Relaxed crystal structures

MoTeO6 (Pc), relaxed in r2SCAN:
{"group": "Pc", "cell": {"a": 5.237, "b": 5.005, "c": 7.38, "beta": 86.7}, "sites": [["Mo", "2a", 0.022, -0.0104, 0.014], ["Te", "2a", 0.5232, 0.5035, -0.0232], ["O", "2a", 0.3233, 0.8083, 0.922], ["O", "2a", 0.722, 0.1987, 0.0356], ["O", "2a", 0.2206, 0.3018, 0.0365], ["O", "2a", 0.8279, 0.7001, 0.9212], ["O", "2a", 0.0217, 0.88, 0.2329], ["O", "2a", 0.5221, 0.6239, 0.2287]]}

MoTeO6 (Pc), relaxed in r2SCAN:
{"group": "Pc", "cell": {"a": 7.2, "b": 5.063, "c": 5.312, "beta": 93.62}, "sites": [["Mo", "2a", 0, 0.238, 0], ["Te", "2a", 0.5001, 0.2508, 0.0695], ["O", "2a", 0.0556, 0.0624, 0.3678], ["O", "2a", 0.2476, 0.3653, 0.0645], ["O", "2a", 0.4371, 0.0585, 0.7609], ["O", "2a", 0.5645, 0.4415, 0.3768], ["O", "2a", 0.7528, 0.1413, 0.0726], ["O", "2a", 0.9463, 0.4316, 0.7376]]}

Mo3Te2O15 (Cc), relaxed in r2SCAN:
{"group": "Ia", "cell": {"a": 35.921, "b": 5.105, "c": 5.338, "beta": 93.49}, "sites": [["Mo", "4a", 0, 0.9886, 0.94], ["Mo", "4a", 0.0994, 0.9885, 0.0812], ["Mo", "4a", 0.9008, 0.9885, 0.0931], ["Te", "4a", 0.1998, -0.0004, 0.0116], ["Te", "4a", 0.8005, 0.0011, 0.0177], ["O", "4a", 0.0106, 0.8106, 0.306], ["O", "4a", 0.9895, 0.1822, 0.6795], ["O", "4a", 0.0884, 0.8089, 0.7165], ["O", "4a", 0.1099, 0.1844, 0.3395], ["O", "4a", 0.8905, 0.8106, 0.7254], ["O", "4a", 0.9114, 0.1811, 0.3544], ["O", "4a", 0.2119, 0.8067, 0.3187], ["O", "4a", 0.1873, 0.1948, 0.7066], ["O", "4a", 0.813, 0.8047, 0.3231], ["O", "4a", 0.7881, 0.1937, 0.7116], ["O", "4a", 0.0497, 0.1036, 0.0114], ["O", "4a", 0.149, 0.8946, 0.0069], ["O", "4a", 0.2501, 0.1244, 0.0151], ["O", "4a", 0.9504, 0.9096, 0.0165], ["O", "4a", 0.8512, 0.1114, 0.0239]]}

Mo3Te2O15 (Cc), relaxed in r2SCAN:
{"group": "Ia", "cell": {"a": 5.256, "b": 25.205, "c": 7.409, "beta": 86.92}, "sites": [["Mo", "4a", 0.012, 0.2498, 0.037], ["Mo", "4a", 0.5121, 0.348, 0.9678], ["Mo", "4a", 0.5092, 0.1449, 0.9687], ["Te", "4a", 0.0049, 0.4509, 0.0032], ["Te", "4a", 0.0045, 0.0496, 0.0058], ["O", "4a", 0.2644, 0.2083, 0.9507], ["O", "4a", 0.2962, 0.4099, 0.9479], ["O", "4a", 0.3173, 0.0126, 0.9437], ["O", "4a", 0.679, 0.2916, 0.0532], ["O", "4a", 0.6916, 0.0881, 0.0567], ["O", "4a", 0.6881, 0.4866, 0.0642], ["O", "4a", 0.1867, 0.3101, 0.0592], ["O", "4a", 0.1868, 0.1112, 0.0596], ["O", "4a", 0.7619, 0.1916, 0.9501], ["O", "4a", 0.8003, 0.3899, 0.9463], ["O", "4a", -0.021, 0.2276, 0.258], ["O", "4a", 0.4901, 0.3735, 0.2473], ["O", "4a", 0.4864, 0.1723, 0.2476], ["O", "4a", -0.0028, 0.427, 0.2531], ["O", "4a", -0.0054, 0.0249, 0.2547]]}

MoTeO6 (P-1), relaxed in r2SCAN:
{"group": "P-1", "cell": {"a": 5.24, "b": 10.04, "c": 7.363, "alpha": 89.9, "beta": 86.6, "gamma": 89.97}, "sites": [["Mo", "2i", 0.7315, 0.8636, 0.7837], ["Mo", "2i", 0.2314, 0.1235, 0.7156], ["Te", "2i", 0.7395, 0.3759, 0.7497], ["Te", "2i", 0.2399, 0.6242, 0.7481], ["O", "2i", 0.0555, 0.7793, 0.6933], ["O", "2i", 0.0527, 0.2803, 0.6891], ["O", "2i", 0.47, 0.978, 0.8034], ["O", "2i", 0.4259, 0.4679, 0.8128], ["O", "2i", 0.9718, 0.0232, 0.8062], ["O", "2i", 0.9267, 0.5318, 0.8121], ["O", "2i", 0.5535, 0.72, 0.694], ["O", "2i", 0.5552, 0.2218, 0.6944], ["O", "2i", 0.7493, 0.8152, 0.0056], ["O", "2i", 0.7565, 0.9333, 0.5053], ["O", "2i", 0.7511, 0.3152, -0.0001], ["O", "2i", 0.7488, 0.4392, 0.5004]]}

MoTeO6 (P1), no spin, relaxed in r2SCAN:
{"group": "P1", "cell": {"a": 11.625, "b": 7.23, "c": 7.369, "alpha": 87.5, "beta": 86.93, "gamma": 69.3}, "sites": [["Mo", "1a", 0.005, 0.997, 0.034], ["Mo", "1a", 0.0189, 0.9983, 0.5333], ["Mo", "1a", 0.3427, 0.8335, 0.9555], ["Mo", "1a", 0.3511, 0.8364, 0.4571], ["Mo", "1a", 0.673, 0.1665, 0.9586], ["Mo", "1a", 0.6818, 0.1744, 0.4559], ["Te", "1a", 0.0102, 0.5051, -0.0065], ["Te", "1a", 0.0139, 0.4984, 0.4938], ["Te", "1a", 0.34, 0.3378, -0.0041], ["Te", "1a", 0.3471, 0.3269, 0.4983], ["Te", "1a", 0.6758, 0.6671, -0.0022], ["Te", "1a", 0.6837, 0.663, 0.4963], ["O", "1a", 0.1805, 0.963, 0.9366], ["O", "1a", 0.9767, 0.2686, 0.0502], ["O", "1a", 0.052, 0.9252, 0.2517], ["O", "1a", 0.1794, 0.8678, 0.5561], ["O", "1a", 0.049, 0.2286, 0.4387], ["O", "1a", 0.9706, 0.0784, 0.7496], ["O", "1a", 0.1757, 0.3527, 0.0571], ["O", "1a", 0.0499, 0.7354, 0.9384], ["O", "1a", 0.9719, 0.584, 0.2456], ["O", "1a", 0.1803, 0.4789, 0.4342], ["O", "1a", 0.9738, 0.7698, 0.5494], ["O", "1a", 0.0521, 0.419, 0.745], ["O", "1a", 0.5111, 0.6975, 0.0521], ["O", "1a", 0.3828, 0.0676, 0.9382], ["O", "1a", 0.3061, 0.911, 0.2405], ["O", "1a", 0.5143, 0.8054, 0.4333], ["O", "1a", 0.3069, 0.0965, 0.5525], ["O", "1a", 0.3873, 0.7551, 0.7378], ["O", "1a", 0.5097, 0.3082, 0.9318], ["O", "1a", 0.3084, 0.6042, 0.0512], ["O", "1a", 0.3853, 0.2523, 0.2432], ["O", "1a", 0.513, 0.1952, 0.5502], ["O", "1a", 0.3763, 0.5701, 0.4387], ["O", "1a", 0.3021, 0.4179, 0.7452], ["O", "1a", 0.8455, 0.0338, 0.054], ["O", "1a", 0.7173, 0.3952, 0.9395], ["O", "1a", 0.6388, 0.246, 0.2369], ["O", "1a", 0.8428, 0.1332, 0.4389], ["O", "1a", 0.6402, 0.4364, 0.5505], ["O", "1a", 0.7181, 0.0887, 0.7419], ["O", "1a", 0.8435, 0.6506, 0.9349], ["O", "1a", 0.6433, 0.9401, 0.0515], ["O", "1a", 0.7215, 0.5828, 0.2454], ["O", "1a", 0.8482, 0.5144, 0.5576], ["O", "1a", 0.7163, 0.897, 0.4374], ["O", "1a", 0.6395, 0.7484, 0.744]]}

WMo2Te2O15 (R3c), relaxed in r2SCAN:
{"group": "R3c", "cell": {"a": 5.084, "c": 65.598}, "sites": [["Mo", "6a", 0, 0, 0.0018], ["Mo", "6a", 0, 0, 0.1021], ["W", "6a", 0, 0, 0.2024], ["Te", "6a", 0, 0, 0.302], ["Te", "6a", 0, 0, 0.4023], ["O", "18b", 0.333, 0.0811, 0.0188], ["O", "18b", 0.3328, 0.2701, 0.1187], ["O", "18b", 0.3355, 0.0631, 0.2188], ["O", "18b", 0.3314, 0.2698, 0.3189], ["O", "18b", 0.3336, 0.0637, 0.419]]}

WMo2Te2O15 (Cc), no spin, relaxed in r2SCAN:
{"group": "Cc", "cell": {"a": 8.815, "b": 5.09, "c": 22.663, "beta": 105.14}, "sites": [["Mo", "4a", 0.0036, 0.0064, 0.0054], ["Mo", "4a", 0.1995, -0.0011, 0.3067], ["W", "4a", 0.3956, 0.9949, 0.6079], ["Te", "4a", 0.5987, 0.0022, 0.9062], ["Te", "4a", 0.8001, -0.0005, 0.2072], ["O", "4a", 0.1989, 0.8992, 0.0566], ["O", "4a", 0.9931, 0.2722, 0.0573], ["O", "4a", 0.905, 0.7729, 0.0562], ["O", "4a", 0.3991, 0.1041, 0.3562], ["O", "4a", 0.0984, 0.1972, 0.3563], ["O", "4a", 0.2001, 0.6986, 0.3564], ["O", "4a", 0.5992, 0.9064, 0.6566], ["O", "4a", 0.3999, 0.3132, 0.6564], ["O", "4a", 0.2951, 0.8096, 0.6578], ["O", "4a", 0.7999, 0.0946, 0.9571], ["O", "4a", 0.4985, 0.1884, 0.9572], ["O", "4a", 0.6033, 0.6922, 0.9561], ["O", "4a", -0.0002, 0.8945, 0.2574], ["O", "4a", 0.8003, 0.3, 0.2573], ["O", "4a", 0.699, 0.7995, 0.2574]]}

WMo2Te2O15 (P1), no spin, relaxed in r2SCAN:
{"group": "P1", "cell": {"a": 5.086, "b": 5.095, "c": 22.077, "alpha": 90.16, "beta": 83.39, "gamma": 119.97}, "sites": [["Mo", "1a", 0.01, 0.022, 0.0007], ["Mo", "1a", 0.7851, 0.9022, 0.3018], ["Mo", "1a", -0.0115, 0.5066, 0.5008], ["Mo", "1a", 0.1917, 0.1125, 0.6998], ["W", "1a", 0.577, 0.3055, 0.1032], ["W", "1a", 0.3909, 0.7262, 0.8984], ["Te", "1a", 0.187, 0.6009, 0.2023], ["Te", "1a", 0.3877, 0.2044, 0.4013], ["Te", "1a", 0.5909, 0.8091, 0.6004], ["Te", "1a", 0.7971, 0.4151, 0.7993], ["O", "1a", 0.2792, 0.0362, 0.0509], ["O", "1a", 0.8654, 0.2119, 0.0516], ["O", "1a", 0.6855, 0.6192, 0.0507], ["O", "1a", 0.8822, 0.5402, 0.1512], ["O", "1a", 0.269, 0.3308, 0.1526], ["O", "1a", 0.4824, 0.934, 0.1508], ["O", "1a", 0.4854, 0.6436, 0.252], ["O", "1a", 0.0843, 0.8503, 0.2518], ["O", "1a", 0.8828, 0.2496, 0.252], ["O", "1a", 0.0866, 0.1528, 0.3507], ["O", "1a", 0.4845, 0.9506, 0.3508], ["O", "1a", 0.6886, 0.5529, 0.351], ["O", "1a", 0.6884, 0.2522, 0.451], ["O", "1a", 0.2892, 0.4569, 0.4509], ["O", "1a", 0.0855, 0.8543, 0.451], ["O", "1a", 0.2897, 0.7578, 0.5498], ["O", "1a", 0.6877, 0.5556, 0.5499], ["O", "1a", 0.8915, 0.1577, 0.5499], ["O", "1a", 0.8914, 0.8562, 0.65], ["O", "1a", 0.4915, 0.061, 0.6499], ["O", "1a", 0.2879, 0.4588, 0.6502], ["O", "1a", 0.493, 0.3596, 0.7488], ["O", "1a", 0.8868, 0.1566, 0.7488], ["O", "1a", 0.0953, 0.7627, 0.7492], ["O", "1a", 0.0868, 0.443, 0.8489], ["O", "1a", 0.687, 0.6524, 0.85], ["O", "1a", 0.4821, 0.0588, 0.8488], ["O", "1a", 0.6725, 0.9199, 0.9505], ["O", "1a", 0.0874, 0.7442, 0.949], ["O", "1a", 0.2668, 0.3353, 0.9496]]}

WMo2Te2O15 (P1), relaxed in r2SCAN:
{"group": "P1", "cell": {"a": 5.086, "b": 5.095, "c": 22.077, "alpha": 90.16, "beta": 83.39, "gamma": 119.97}, "sites": [["Mo", "1a", 0.01, 0.022, 0.0007], ["Mo", "1a", 0.785, 0.9021, 0.3018], ["Mo", "1a", -0.0115, 0.5066, 0.5008], ["Mo", "1a", 0.1916, 0.1126, 0.6998], ["W", "1a", 0.5768, 0.3055, 0.1032], ["W", "1a", 0.3908, 0.7262, 0.8984], ["Te", "1a", 0.1869, 0.6008, 0.2023], ["Te", "1a", 0.3875, 0.2043, 0.4013], ["Te", "1a", 0.5908, 0.8091, 0.6003], ["Te", "1a", 0.7971, 0.4151, 0.7993], ["O", "1a", 0.2791, 0.0361, 0.0509], ["O", "1a", 0.8652, 0.2117, 0.0516], ["O", "1a", 0.6854, 0.6191, 0.0507], ["O", "1a", 0.882, 0.5401, 0.1512], ["O", "1a", 0.2689, 0.3308, 0.1526], ["O", "1a", 0.4822, 0.9338, 0.1507], ["O", "1a", 0.4854, 0.6436, 0.252], ["O", "1a", 0.0842, 0.8503, 0.2518], ["O", "1a", 0.8827, 0.2497, 0.252], ["O", "1a", 0.0865, 0.1529, 0.3507], ["O", "1a", 0.4844, 0.9507, 0.3507], ["O", "1a", 0.6884, 0.5529, 0.351], ["O", "1a", 0.6884, 0.2524, 0.451], ["O", "1a", 0.2891, 0.4571, 0.4509], ["O", "1a", 0.0854, 0.8545, 0.451], ["O", "1a", 0.2897, 0.7578, 0.5498], ["O", "1a", 0.6876, 0.5557, 0.5499], ["O", "1a", 0.8913, 0.1578, 0.5499], ["O", "1a", 0.8912, 0.8562, 0.6499], ["O", "1a", 0.4914, 0.061, 0.6498], ["O", "1a", 0.2877, 0.4588, 0.6501], ["O", "1a", 0.4928, 0.3595, 0.7487], ["O", "1a", 0.8866, 0.1566, 0.7488], ["O", "1a", 0.0951, 0.7626, 0.7491], ["O", "1a", 0.0866, 0.4428, 0.8488], ["O", "1a", 0.6868, 0.6523, 0.85], ["O", "1a", 0.4819, 0.0587, 0.8488], ["O", "1a", 0.6723, 0.9198, 0.9505], ["O", "1a", 0.0871, 0.7441, 0.9489], ["O", "1a", 0.2666, 0.3353, 0.9495]]}

WMo2Te2O15 (P1), relaxed in HSE06:
{"group": "P1", "cell": {"a": 5.153, "b": 5.164, "c": 21.945, "alpha": 90.19, "beta": 83.25, "gamma": 119.94}, "sites": [["Mo", "1a", 0.01, 0.022, 0.0007], ["Mo", "1a", 0.7848, 0.8998, 0.3022], ["Mo", "1a", -0.0112, 0.5052, 0.5009], ["Mo", "1a", 0.1924, 0.1124, 0.6996], ["W", "1a", 0.5768, 0.3027, 0.1037], ["W", "1a", 0.3928, 0.7276, 0.898], ["Te", "1a", 0.1859, 0.5975, 0.2029], ["Te", "1a", 0.3878, 0.2023, 0.4015], ["Te", "1a", 0.5916, 0.8081, 0.6002], ["Te", "1a", 0.7978, 0.4151, 0.7989], ["O", "1a", 0.2763, 0.0488, 0.0505], ["O", "1a", 0.845, 0.1858, 0.0511], ["O", "1a", 0.7007, 0.6108, 0.0509], ["O", "1a", 0.8794, 0.5122, 0.1517], ["O", "1a", 0.2864, 0.3442, 0.1531], ["O", "1a", 0.4601, 0.9266, 0.1503], ["O", "1a", 0.4856, 0.661, 0.2522], ["O", "1a", 0.0626, 0.8278, 0.2516], ["O", "1a", 0.9016, 0.246, 0.2524], ["O", "1a", 0.086, 0.1281, 0.3507], ["O", "1a", 0.5057, 0.9686, 0.3508], ["O", "1a", 0.6677, 0.5509, 0.3509], ["O", "1a", 0.6897, 0.2712, 0.4508], ["O", "1a", 0.2682, 0.4349, 0.4506], ["O", "1a", 0.1058, 0.8515, 0.4508], ["O", "1a", 0.2894, 0.7343, 0.5495], ["O", "1a", 0.7095, 0.575, 0.5495], ["O", "1a", 0.8709, 0.1569, 0.5495], ["O", "1a", 0.8928, 0.8752, 0.6494], ["O", "1a", 0.4705, 0.0393, 0.6494], ["O", "1a", 0.3084, 0.4563, 0.6496], ["O", "1a", 0.4922, 0.3371, 0.7481], ["O", "1a", 0.9074, 0.1761, 0.7478], ["O", "1a", 0.0751, 0.7628, 0.7487], ["O", "1a", 0.0863, 0.4579, 0.8482], ["O", "1a", 0.6659, 0.6302, 0.8493], ["O", "1a", 0.5011, 0.0564, 0.8478], ["O", "1a", 0.6687, 0.8973, 0.95], ["O", "1a", 0.1026, 0.7585, 0.9482], ["O", "1a", 0.245, 0.3295, 0.9497]]}

WMo2Te2O15 (Cc), relaxed in r2SCAN:
{"group": "Ia", "cell": {"a": 36.061, "b": 5.105, "c": 5.329, "beta": 93.34}, "sites": [["W", "4a", 0, 0.9924, 0.955], ["Mo", "4a", 0.1, 0.9881, 0.0794], ["Mo", "4a", 0.9003, 0.9884, 0.0859], ["Te", "4a", 0.2, -0.0004, 0.009], ["Te", "4a", 0.8003, 0.0011, 0.0127], ["O", "4a", 0.0099, 0.8056, 0.2981], ["O", "4a", 0.9902, 0.1953, 0.6898], ["O", "4a", 0.0892, 0.8098, 0.7152], ["O", "4a", 0.1102, 0.1846, 0.338], ["O", "4a", 0.89, 0.811, 0.7181], ["O", "4a", 0.9108, 0.1805, 0.3476], ["O", "4a", 0.2121, 0.8072, 0.3164], ["O", "4a", 0.1876, 0.1943, 0.7037], ["O", "4a", 0.8128, 0.8052, 0.3184], ["O", "4a", 0.7879, 0.1932, 0.7062], ["O", "4a", 0.0503, 0.0989, 0.0117], ["O", "4a", 0.1495, 0.8949, 0.0058], ["O", "4a", 0.2502, 0.1247, 0.0113], ["O", "4a", 0.9498, 0.9104, 0.0089], ["O", "4a", 0.8508, 0.1115, 0.0179]]}

WMo2Te2O15 (Cc), relaxed in r2SCAN:
{"group": "Ia", "cell": {"a": 5.249, "b": 25.219, "c": 7.413, "beta": 87}, "sites": [["W", "4a", 0.005, 0.25, 0.031], ["Mo", "4a", 0.5063, 0.3482, 0.9679], ["Mo", "4a", 0.5043, 0.1455, 0.9685], ["Te", "4a", 0.0007, 0.4509, 0.0038], ["Te", "4a", 0.0001, 0.0496, 0.0065], ["O", "4a", 0.2675, 0.2077, 0.9526], ["O", "4a", 0.2947, 0.4102, 0.9486], ["O", "4a", 0.313, 0.0125, 0.9445], ["O", "4a", 0.6824, 0.2916, 0.0525], ["O", "4a", 0.6895, 0.0885, 0.0573], ["O", "4a", 0.6842, 0.4867, 0.0647], ["O", "4a", 0.1893, 0.3103, 0.0557], ["O", "4a", 0.1866, 0.111, 0.0593], ["O", "4a", 0.7652, 0.1916, 0.9524], ["O", "4a", 0.7977, 0.39, 0.9472], ["O", "4a", 0.9801, 0.2293, 0.2593], ["O", "4a", 0.4912, 0.3735, 0.2477], ["O", "4a", 0.4869, 0.1721, 0.2482], ["O", "4a", 0.9952, 0.427, 0.2535], ["O", "4a", 0.9926, 0.0251, 0.2553]]}
